Relaxed structures: Ge0.9375Sn0.0625/Si0.53125Ge0.46875 on Si0.53125Ge0.46875(001)

Each layer is strained to the substrate's lattice, and an alloy is one quasirandom cell.

Bulk Ge0.9375Sn0.0625, strained in its (001) plane (30 Ge and 2 Sn atoms), relaxed in r2SCAN+rVV10:
32
Lattice="7.8263 0 0 0 7.8263 0 0 0 11.6774" pbc="T T T"
Ge 0.002 -0.001 0.727
Ge 0.02 3.915 0.746
Ge 3.913 0.085 0.816
Ge 3.899 3.837 0.835
Ge 1.939 0.015 2.216
Ge 5.89 0.015 2.214
Ge 1.939 3.899 2.214
Ge 5.891 3.901 2.211
Ge 1.94 1.974 3.649
Ge 1.954 5.853 3.63
Ge 5.887 1.959 3.668
Ge 5.871 5.869 3.65
Ge 0.014 1.974 5.084
Ge 3.899 1.974 5.082
Ge 0.013 5.849 5.088
Ge 3.897 5.85 5.085
Ge 0.077 0.014 6.463
Ge 3.828 0 6.484
Ge 3.914 3.91 6.57
Ge 7.825 3.892 6.553
Ge 1.937 0.023 7.989
Sn 5.879 0.017 8.009
Ge 1.942 3.896 8.005
Ge 5.884 3.885 8.016
Ge 1.877 5.876 9.395
Ge 1.955 1.958 9.488
Ge 5.963 5.777 9.488
Ge 5.862 2.036 9.58
Ge 0.016 1.972 10.971
Ge 3.89 1.975 10.988
Ge 0.028 5.855 10.959
Sn 3.897 5.861 10.966

A superlattice of the two layers (67 Ge, 27 Si and 2 Sn atoms), relaxed in r2SCAN:
96
Lattice="7.8263 0 0 0 7.8263 0 0 0 34.0806" pbc="T T T"
Ge 3.909 0.02 0.749
Ge 3.919 3.893 0.728
Ge 7.82 3.94 0.72
Ge 0.004 7.8 0.74
Ge 1.957 3.917 2.145
Ge 5.869 3.918 2.182
Ge 1.956 7.821 2.195
Ge 5.87 7.821 2.19
Ge 1.958 1.983 3.595
Ge 5.868 1.959 3.625
Ge 1.959 5.841 3.614
Ge 5.864 5.867 3.644
Ge 0.016 1.978 5.033
Ge 3.896 1.977 5.065
Ge 0.015 5.846 5.072
Ge 3.894 5.847 5.082
Ge 0.077 0.023 6.438
Ge 3.826 0.003 6.475
Ge 7.825 3.885 6.531
Ge 3.913 3.907 6.566
Ge 1.932 0.026 7.98
Sn 5.883 0.019 8.003
Ge 1.938 3.893 7.997
Ge 5.888 3.882 8.009
Ge 1.874 5.875 9.392
Ge 1.952 1.959 9.489
Ge 5.966 5.773 9.488
Ge 5.865 2.038 9.584
Ge 0.018 1.976 10.983
Ge 3.889 1.981 10.992
Ge 0.031 5.85 10.971
Sn 3.895 5.856 10.97
Ge 0.001 0.001 12.413
Ge 3.916 0.087 12.493
Ge 3.889 3.836 12.533
Ge 0.029 3.913 12.454
Ge 1.942 0.018 13.895
Ge 5.886 0.019 13.901
Ge 1.943 3.895 13.947
Ge 5.886 3.897 13.907
Ge 1.961 5.883 15.338
Ge 5.863 5.873 15.335
Ge 1.943 1.943 15.374
Ge 5.883 1.956 15.371
Ge 3.91 1.949 16.816
Ge 0.002 1.952 16.806
Ge 0.002 5.875 16.772
Ge 3.909 5.878 16.8
Ge 0.023 3.918 18.219
Si 3.891 3.92 18.189
Ge 0.02 7.822 18.228
Si 3.894 7.819 18.209
Si 1.995 3.917 19.584
Ge 5.831 3.917 19.602
Si 1.988 7.822 19.597
Ge 5.838 7.821 19.62
Si 1.996 1.962 20.925
Si 1.953 5.864 20.933
Si 5.833 1.962 20.989
Si 5.876 5.863 20.997
Ge 0.018 1.984 22.304
Si 3.896 1.959 22.335
Si 0.018 5.843 22.299
Ge 3.897 5.869 22.353
Si 3.882 0.032 23.704
Si 0.031 3.942 23.697
Si 3.883 3.882 23.705
Ge 0.032 7.795 23.698
Si 1.985 0.002 25.082
Ge 5.84 0.002 25.085
Si 1.96 3.913 25.059
Ge 5.867 3.913 25.061
Ge 1.937 1.962 26.457
Ge 5.889 1.963 26.521
Ge 2 5.865 26.455
Ge 5.827 5.864 26.519
Si 0.02 1.958 27.878
Ge 3.893 1.964 27.93
Ge 0.019 5.869 27.877
Si 3.892 5.863 27.928
Ge 0.036 0.032 29.283
Ge 0.035 3.883 29.288
Si 3.88 3.942 29.297
Si 3.879 7.797 29.283
Si 1.984 0 30.682
Ge 5.842 0 30.666
Si 1.982 3.913 30.691
Ge 5.844 3.913 30.678
Si 1.997 1.954 32.027
Si 1.936 5.872 32.025
Si 5.831 1.951 32.056
Si 5.892 5.875 32.054
Ge 0.004 1.951 33.385
Si 3.911 1.951 33.415
Si 0.004 5.875 33.395
Ge 3.911 5.875 33.4
